Relaxed point defects in MgHgCd2Se4 (I-42m)

Each is one defect in a periodic cell, named by the atoms that it adds and removes. Nearby atoms may have rearranged, and its site needn't be the most stable one. Unless it was free, the lattice is the bulk crystal's, which may come from another functional.

One Hg vacancy (Cd16Hg7Mg8Se32), relaxed in r2SCAN+rVV10:
63
Lattice="-12.1154 0 0 0 -12.1154 0 18.1732 18.1732 12.1667" pbc="T T T"
Hg -9.065 -9.039 0.01
Mg -0.064 0.008 0.013
Hg -3.024 -2.957 0.075
Mg -6.028 0.001 0.051
Se -7.577 -1.479 1.439
Se -1.442 -7.544 1.494
Se -4.603 -4.627 1.469
Se 1.492 -4.626 1.494
Se 1.539 1.396 1.47
Se -7.52 -7.529 1.558
Se -1.455 -1.451 1.59
Se -4.501 1.443 1.572
Cd 0.392 3.263 2.796
Cd -6.183 -3.122 2.944
Cd -3.018 -6.04 3.038
Cd 3.013 -6.065 3.118
Cd 0.201 -2.947 3.087
Cd -6.004 3.025 3.075
Cd -3.047 -0.078 3.219
Cd 3.011 -0.143 3.15
Se -1.583 -4.39 4.508
Se -4.743 -1.591 4.524
Se 4.452 1.609 4.536
Se 4.523 -4.554 4.643
Se -4.351 4.413 4.612
Se 1.464 -1.435 4.74
Se 1.502 4.546 4.709
Se -1.571 0.88 5.255
Mg -3.062 -2.833 5.947
Mg 2.99 -2.975 6.005
Hg 5.883 0 6.083
Hg -0.333 6.058 6.083
Hg 6.227 6.058 6.083
Mg 9.053 2.833 6.22
Mg 2.99 2.975 6.162
Se -1.571 -0.88 6.912
Se 1.464 1.435 7.427
Se 4.523 4.554 7.524
Se 1.502 7.57 7.457
Se 7.372 1.591 7.642
Se 7.765 7.702 7.555
Se 4.452 10.507 7.631
Se 10.532 4.39 7.658
Cd 9.069 12.193 8.947
Cd 3.013 6.065 9.048
Cd 3.011 12.259 9.017
Cd 12.316 2.947 9.079
Cd 9.097 6.04 9.129
Cd 6.111 9.09 9.092
Cd 5.932 3.122 9.223
Cd 12.507 8.853 9.37
Se 4.595 7.529 10.608
Se 7.614 10.672 10.595
Se 10.661 13.567 10.577
Se 7.512 4.627 10.697
Se 13.608 4.626 10.673
Se 10.674 7.544 10.672
Se 13.654 10.72 10.697
Se 4.538 13.594 10.727
Mg 6.088 12.114 12.115
Hg 9.091 15.073 12.091
Hg 15.166 9.039 12.157
Mg 12.051 12.107 12.153

As in place of one Se atom (AsCd12Hg6Mg6Se23, charge +1), relaxed in r2SCAN+rVV10:
48
Lattice="3.0289 -9.0866 -6.0833 3.0289 9.0866 -6.0833 9.0866 -3.0289 6.0833" pbc="T T T"
Se 5.198 -0.813 -10.381
Cd 8.931 -0.089 -9.084
Cd 5.998 2.894 -9.104
Cd 6.18 -2.857 -8.983
Se 4.439 -4.405 -7.675
Se 7.723 -1.613 -7.287
Se 4.481 1.685 -7.3
Hg 6.324 -5.676 -6.446
Mg 9.06 2.996 -6.139
Hg 6.103 6.013 -6.076
Hg 6.103 0.049 -5.997
Hg 12.04 0.044 -6.046
Mg 9.172 -3.091 -5.855
Mg 2.969 3.127 -5.907
Se 4.509 -1.57 -4.596
Se 7.579 -4.535 -4.471
Se 10.665 -1.598 -4.471
Se 7.677 1.6 -4.505
Se 4.462 4.61 -4.497
As 3.977 -8.141 -4.393
Cd 3.032 -0.013 -3.094
Cd 6.039 3.066 -3.073
Cd 9.076 -6.121 -2.977
Cd 5.983 -3.005 -2.973
Cd 9.114 -0.048 -3.029
Cd 12.242 -2.908 -2.821
Se 10.512 -10.559 -1.631
Se 1.527 -1.588 -1.628
Se 7.461 -7.592 -1.54
Se 4.535 -4.653 -1.533
Se 10.68 -4.602 -1.534
Se 7.499 -1.444 -1.481
Se 4.58 1.464 -1.512
Se 10.723 1.47 -1.523
Se 7.498 4.695 -1.525
Hg 8.804 2.779 -0.445
Hg 9.087 -3.048 -0.058
Mg 12.094 -6.041 0.033
Mg 6.026 -0.002 0.04
Se 7.511 -4.619 1.413
Se 10.681 -7.587 1.466
Se 10.604 -1.491 1.504
Se 4.524 -1.439 1.486
Se 7.525 1.516 1.465
Cd 9.101 -6.079 2.898
Cd 6.055 -3.024 2.892
Cd 9.065 0 2.982
Mg 9.128 -2.968 5.572

As in place of one Se atom (AsCd12Hg6Mg6Se23, charge +3), relaxed in r2SCAN+rVV10:
48
Lattice="3.0289 -9.0866 -6.0833 3.0289 9.0866 -6.0833 9.0866 -3.0289 6.0833" pbc="T T T"
As 6.427 0.636 -9.992
Cd 8.803 -0.141 -9.006
Cd 6.247 -3.278 -8.915
Se 5.168 1.284 -8.006
Se 4.458 -4.615 -7.533
Se 7.775 -1.878 -7.332
Hg 6.477 -5.686 -6.29
Hg 11.863 0.056 -6.161
Mg 3.099 -2.977 -6.105
Hg 6.397 -0.198 -5.871
Mg 9.288 -3.194 -5.82
Se 4.477 -1.468 -4.608
Se 4.655 4.471 -4.59
Se 10.696 -1.576 -4.48
Se 7.756 1.571 -4.543
Se 7.65 -4.484 -4.356
Se 14.163 -4.414 -4.365
Cd 9.128 -6.161 -2.964
Cd 12.172 -3.11 -3.011
Cd 6.022 -2.859 -3.025
Cd 9.19 -0.016 -2.998
Cd 3.046 0.095 -3.041
Cd 6.164 2.98 -3.019
Cd 2.659 -5.393 -2.871
Se 10.419 -10.487 -1.669
Se 7.342 -7.538 -1.627
Se 10.885 1.517 -1.622
Se 10.68 -4.599 -1.512
Se 4.579 -4.45 -1.493
Se 1.435 -1.332 -1.52
Se 7.517 -1.341 -1.487
Se 4.635 1.487 -1.477
Se 7.61 4.615 -1.49
Hg 8.944 2.709 -0.393
Hg 9.007 -3.047 -0.16
Mg 6.016 -6.037 -0.075
Hg 3.008 -2.877 -0.012
Mg 6.079 0.066 0.089
Mg 11.921 0.273 0.282
Se 10.487 -7.382 1.296
Se 7.411 -4.486 1.384
Se 10.651 -1.54 1.386
Se 4.427 -1.277 1.49
Se 7.639 1.516 1.516
Cd 9.095 -5.782 2.872
Cd 5.906 -2.937 2.869
Cd 9.148 -0.103 2.971
Mg 8.708 -3.029 5.694

As in place of one Se atom (AsCd12Hg6Mg6Se23, charge +2, atomic moments summing to 0.6 μB), relaxed in r2SCAN+rVV10:
48
Lattice="3.0289 -9.0866 -6.0833 3.0289 9.0866 -6.0833 9.0866 -3.0289 6.0833" pbc="T T T"
Se 5.222 -0.807 -10.408
Cd 6.195 -2.898 -8.969
Cd 8.973 -0.027 -8.974
Cd 6.002 2.969 -8.989
Se 4.445 -4.428 -7.698
Se 7.72 -1.606 -7.305
Se 4.53 1.619 -7.31
Hg 6.349 -5.68 -6.472
Mg 3.03 -3.046 -6.068
Hg 12.049 -0.038 -6.079
Mg 9.078 2.999 -6.101
Hg 6.026 6.012 -6.093
Mg 2.99 3.101 -5.954
Mg 9.172 -3.112 -5.878
Hg 6.134 0.006 -5.913
Se 4.496 -1.596 -4.596
As 3.931 -8.185 -4.45
Se 7.573 -4.537 -4.487
Se 10.668 -1.626 -4.483
Se 7.692 1.589 -4.492
Se 4.449 4.588 -4.512
Cd 3.035 -0.003 -3.119
Cd 6.037 3.055 -3.079
Cd 9.103 -6.114 -3.03
Cd 5.998 -3 -2.987
Cd 9.119 -0.074 -3.022
Cd 12.191 -2.915 -2.788
Se 10.496 -10.547 -1.718
Se 1.519 -1.596 -1.677
Se 10.741 1.451 -1.551
Se 7.51 -7.545 -1.51
Se 4.574 -4.627 -1.493
Se 10.676 -4.634 -1.523
Se 7.495 -1.455 -1.478
Se 4.578 1.452 -1.532
Se 7.499 4.683 -1.541
Hg 8.806 2.747 -0.488
Hg 9.068 -3.07 -0.069
Mg 6.016 -0.002 0.027
Se 10.721 -7.673 1.439
Se 7.51 -4.605 1.443
Se 7.534 1.505 1.433
Se 10.621 -1.511 1.451
Se 4.416 -1.383 1.458
Cd 5.971 -2.998 2.848
Cd 9.117 -6.128 2.856
Cd 9.103 -0.003 2.918
Mg 9.019 -3.044 5.477

One interstitial Cu atom (Cd12CuHg6Mg6Se24), relaxed in r2SCAN+rVV10 with the lattice free:
49
Lattice="6.0864 6.0864 0.0001 6.0394 -6.0394 0 -9.0595 9.0586 -18.4938" pbc="T T T"
Se -4.485 7.614 -17.086
Se -1.551 10.548 -17.09
Se -1.558 4.502 -17.04
Se 1.561 7.621 -17.037
Cd -3.043 6.07 -15.519
Cd -6.029 9.056 -15.519
Cd -0.011 9.106 -15.52
Cd -2.993 12.088 -15.52
Se 1.5 4.561 -13.963
Se 4.643 7.504 -13.959
Se -1.499 7.559 -13.963
Se 1.445 10.703 -13.959
Cu 3.05 9.11 -13.715
Mg 0.001 6.061 -12.573
Hg -3.014 9.085 -12.361
Mg 6.067 6.087 -12.298
Hg 3.043 9.103 -11.088
Se 1.469 1.489 -10.83
Se 4.579 4.599 -10.828
Se -1.189 4.871 -10.647
Se 1.189 7.249 -10.645
Cd 3.026 0.111 -9.187
Cd 0.091 3.047 -9.187
Cd 5.953 3.036 -9.185
Cd 3.015 5.973 -9.185
Se 7.626 4.524 -7.76
Se 4.504 7.646 -7.76
Se 4.447 1.615 -7.569
Se 1.595 4.468 -7.569
Hg 6.063 6.083 -6.234
Mg 3.046 9.106 -6.212
Hg 6.041 0.022 -6.13
Mg 3.021 3.042 -6.018
Se 4.455 -1.564 -4.678
Se 7.628 1.609 -4.68
Se 1.504 1.524 -4.646
Se 4.537 4.558 -4.643
Cd 6.005 -3.022 -3.108
Cd 2.997 -0.014 -3.108
Cd 9.079 0.056 -3.108
Cd 6.075 3.06 -3.108
Se 7.504 -1.445 -1.601
Se 4.574 1.485 -1.601
Se 10.644 1.502 -1.549
Se 7.521 4.625 -1.549
Mg 6.041 0.022 -0.099
Hg 3.024 3.045 -0.085
Hg 9.087 3.068 -0.068
Mg 6.064 6.085 -0.03

One Cd vacancy (Cd15Hg8Mg8Se32), relaxed in r2SCAN+rVV10:
63
Lattice="-12.1154 0 0 0 -12.1154 0 18.1732 18.1732 12.1667" pbc="T T T"
Mg -6.053 -6.03 0.042
Mg -6.041 0.038 0.033
Hg -2.932 -8.769 0.087
Mg -0.077 -6.095 0.085
Hg -9.113 -2.987 0.052
Mg -0.124 -0.022 0.159
Se -1.513 -1.729 1.409
Se -4.478 1.481 1.439
Se 1.515 -4.647 1.489
Se -7.594 -1.356 1.539
Se -7.459 -7.517 1.614
Se -4.628 -4.586 1.575
Se -1.284 -7.631 1.684
Se 0.846 1.442 2.141
Cd -2.867 -0.047 2.886
Cd -2.899 -6.064 2.962
Cd -0.012 -3.155 3.041
Cd -6.02 2.844 3.039
Cd -6.054 -2.907 3.056
Cd 2.855 -0.034 3.135
Cd 2.964 -6.11 3.169
Se -0.854 1.482 3.845
Se 1.45 4.337 4.435
Se -4.496 4.487 4.48
Se 4.546 -4.489 4.563
Se 1.61 -1.789 4.623
Se -4.415 -1.44 4.555
Se 4.413 1.562 4.596
Se -1.569 -4.527 4.658
Hg 0.026 -0.052 5.864
Hg 0.241 6.035 5.915
Hg 5.987 -0.013 6.018
Hg 6.053 6.016 6.029
Mg -3.028 -2.988 6.078
Mg 2.96 3.13 6.075
Mg 3.108 8.992 6.177
Mg 8.846 3.384 6.351
Se 1.504 1.54 7.505
Se 7.628 7.6 7.549
Se 10.571 10.652 7.528
Se 7.575 1.591 7.569
Se 4.507 4.512 7.613
Se 10.63 4.589 7.595
Se 1.567 7.585 7.648
Se 4.545 10.536 7.616
Cd 12.073 2.964 9.096
Cd 9.084 6.074 9.142
Cd 6.031 8.946 9.138
Cd 12.097 9.114 9.075
Cd 2.977 12.117 9.051
Cd 9.08 12.176 9.1
Cd 6.054 3.071 9.21
Cd 3.052 6.05 9.212
Se 7.448 10.68 10.602
Se 4.582 13.519 10.626
Se 13.51 4.566 10.652
Se 10.624 7.574 10.695
Se 13.543 10.678 10.652
Se 10.61 13.591 10.714
Se 7.504 4.685 10.752
Se 4.547 7.547 10.778
Hg 9.364 9.559 11.893
Hg 15.006 14.996 12.044
